Relaxed point defects in ScZrCo2Si2 (Pmc21)

Each is one defect in a periodic cell, named by the atoms that it adds and removes. Nearby atoms may have rearranged, and its site needn't be the most stable one. Unless it was free, the lattice is the bulk crystal's, which may come from another functional.

One Sc vacancy (Co16Sc7Si16Zr8, net moment 0.2 μB), relaxed in r2SCAN:
47
Lattice="0 6.8716 -6.4628 0 6.8716 6.4628 7.9677 0 6.4628" pbc="T T T"
Si 0 7.843 -4.585
Sc 0 3.735 -3.346
Zr 1.99 6.437 -3.179
Co 0 8.071 -2.29
Si 1.967 9.298 -1.888
Si 0 5.847 -1.341
Si 3.974 5.846 -1.326
Co 1.991 4.709 -0.986
Sc 4.009 9.941 -0.066
Sc 0 3.075 -0.049
Zr 5.979 7.205 0.078
Zr 1.961 7.294 0.067
Co 0 5.637 0.997
Co 3.988 5.584 1.005
Co 0 12.466 0.991
Si 6.037 4.328 1.261
Si 1.98 4.416 1.348
Si 1.93 11.199 1.261
Si 3.99 7.848 1.899
Si 0 7.896 1.918
Co 1.988 2.124 2.226
Co 5.98 8.996 2.226
Co 2.014 9.008 2.272
Sc 0 3.765 3.217
Sc 3.981 3.754 3.153
Sc 3.987 10.626 3.153
Zr 5.978 6.437 3.284
Zr 1.992 6.478 3.311
Co 3.973 1.238 4.242
Co 0 8.11 4.249
Co 3.994 8.109 4.242
Si 5.979 2.429 4.588
Si 1.989 9.3 4.588
Si 6 9.298 4.575
Si 0 5.844 5.131
Si 3.994 5.846 5.136
Co 1.994 4.682 5.417
Co 5.974 11.554 5.417
Co 5.977 4.709 5.477
Sc 3.958 9.941 6.396
Zr 1.989 7.205 6.541
Zr 6.006 7.294 6.53
Co 3.98 5.584 7.468
Si 5.987 4.416 7.811
Si 3.978 7.848 8.362
Co 5.954 9.008 8.735
Zr 5.976 6.478 9.774

One Zr vacancy (Co16Sc8Si16Zr7, net moment 0.6 μB), relaxed in r2SCAN:
47
Lattice="0 6.8716 -6.4628 0 6.8716 6.4628 7.9677 0 6.4628" pbc="T T T"
Si 0.042 7.889 -4.587
Zr 1.992 6.515 -3.226
Co 0.006 8.16 -2.232
Si 1.992 9.356 -1.867
Si 0.022 5.878 -1.35
Si 3.962 5.878 -1.35
Co 1.992 4.684 -0.998
Sc 0.038 3.047 -0.059
Sc 3.988 9.999 -0.069
Zr 1.992 7.26 0.061
Zr 5.946 7.268 0.081
Co 0.001 5.631 0.986
Co 3.983 5.631 0.986
Co 0.001 12.503 1.041
Si 1.992 4.442 1.347
Si 5.961 4.454 1.327
Si 1.992 11.296 1.338
Si 0.007 7.893 1.881
Si 3.977 7.893 1.881
Co 1.992 9.046 2.21
Co 5.992 9.045 2.197
Co 1.992 2.205 2.316
Sc 0 3.837 3.187
Sc 3.984 3.837 3.187
Sc 7.963 3.801 3.158
Sc 3.989 10.673 3.158
Zr 5.982 6.527 3.319
Zr 1.992 6.542 3.373
Co 3.978 1.289 4.23
Co 4.009 8.16 4.174
Si 1.992 9.295 4.543
Si 5.97 2.474 4.559
Si 5.981 9.345 4.559
Si 0.055 5.986 5.214
Si 3.929 5.986 5.214
Co 5.966 4.759 5.444
Co 5.985 11.631 5.444
Co 1.992 4.759 5.477
Sc 3.946 9.919 6.404
Sc 7.964 9.999 6.393
Zr 6.006 7.268 6.544
Co 3.983 5.631 7.504
Si 5.99 4.454 7.79
Si 3.942 7.889 8.339
Co 5.96 9.045 8.66
Zr 5.97 6.527 9.782
Co 7.943 8.16 10.637

One Co vacancy (Co15Sc8Si16Zr8, net moment 1.2 μB), relaxed in r2SCAN:
47
Lattice="0 6.8716 -6.4628 0 6.8716 6.4628 7.9677 0 6.4628" pbc="T T T"
Sc 0.01 3.787 -3.289
Zr 1.992 6.491 -3.14
Si 1.992 9.164 -1.933
Si 3.997 5.856 -1.333
Co 1.992 4.726 -1.007
Sc 0.012 3.084 -0.063
Sc 0.07 10.005 -0.061
Sc 3.914 10.005 -0.061
Zr 5.967 7.25 0.069
Zr 1.992 7.259 0.075
Co 3.993 5.609 0.997
Si 1.992 4.435 1.338
Si 5.986 4.415 1.333
Si 1.992 11.385 1.396
Si 0.007 7.881 1.897
Si 3.977 7.881 1.897
Si 7.961 7.873 1.888
Co 1.992 2.156 2.195
Co 1.992 9.035 2.21
Co 5.97 9.028 2.237
Sc 4.003 3.756 3.126
Sc 3.974 10.659 3.174
Zr 1.992 6.481 3.303
Zr 5.964 6.494 3.292
Co 4.02 1.241 4.225
Co 3.995 8.146 4.235
Co 7.931 8.113 4.225
Si 5.973 2.454 4.585
Si 1.992 9.299 4.585
Si 5.979 9.325 4.585
Si 0.018 5.879 5.124
Si 3.966 5.879 5.124
Si 7.954 5.856 5.13
Co 5.944 4.709 5.463
Co 6.008 11.581 5.463
Sc 3.972 9.955 6.4
Zr 1.992 7.154 6.531
Zr 5.985 7.25 6.532
Co 4.015 5.633 7.486
Co 7.958 5.609 7.46
Co 7.937 12.505 7.486
Si 5.965 4.415 7.796
Si 3.991 7.873 8.35
Co 5.982 9.028 8.699
Sc 7.949 3.756 9.589
Zr 5.988 6.494 9.755
Co 7.957 8.146 10.698

One Si vacancy (Co16Sc8Si15Zr8, net moment 0.4 μB), relaxed in r2SCAN:
47
Lattice="0 6.8716 -6.4628 0 6.8716 6.4628 7.9677 0 6.4628" pbc="T T T"
Sc 0.015 3.783 -3.293
Zr 1.992 6.468 -3.139
Si 1.992 9.286 -1.864
Si 4.001 5.855 -1.312
Co 1.992 4.721 -1.158
Sc 0.015 9.949 -0.058
Sc 3.968 9.949 -0.058
Sc 0.084 3.174 -0.033
Zr 1.992 7.182 0.094
Zr 5.984 7.265 0.063
Co 4.076 5.67 1.017
Si 5.974 4.393 1.34
Si 1.992 11.301 1.328
Si 0.001 7.889 1.911
Si 3.982 7.889 1.911
Si 7.95 7.872 1.896
Co 1.992 9.025 2.228
Co 1.992 1.988 2.327
Co 5.975 9.034 2.253
Sc 0.061 3.764 3.144
Sc 3.923 3.764 3.144
Sc 3.968 10.654 3.17
Zr 1.992 6.473 3.284
Zr 5.96 6.479 3.299
Co 4.016 1.251 4.248
Co 0.003 8.135 4.24
Co 3.981 8.135 4.24
Co 7.936 8.122 4.248
Si 5.987 2.472 4.584
Si 1.992 9.302 4.572
Si 5.964 9.344 4.584
Si 0.003 5.86 5.119
Si 3.981 5.86 5.119
Si 7.95 5.855 5.151
Co 1.992 4.714 5.437
Co 5.966 4.709 5.477
Co 5.985 11.581 5.477
Sc 3.899 10.045 6.43
Zr 1.992 7.267 6.535
Zr 5.967 7.265 6.526
Co 3.994 5.605 7.46
Co 7.875 5.67 7.479
Co 7.957 12.477 7.46
Si 5.977 4.393 7.803
Si 4.002 7.872 8.359
Co 5.976 9.034 8.715
Zr 5.992 6.479 9.762
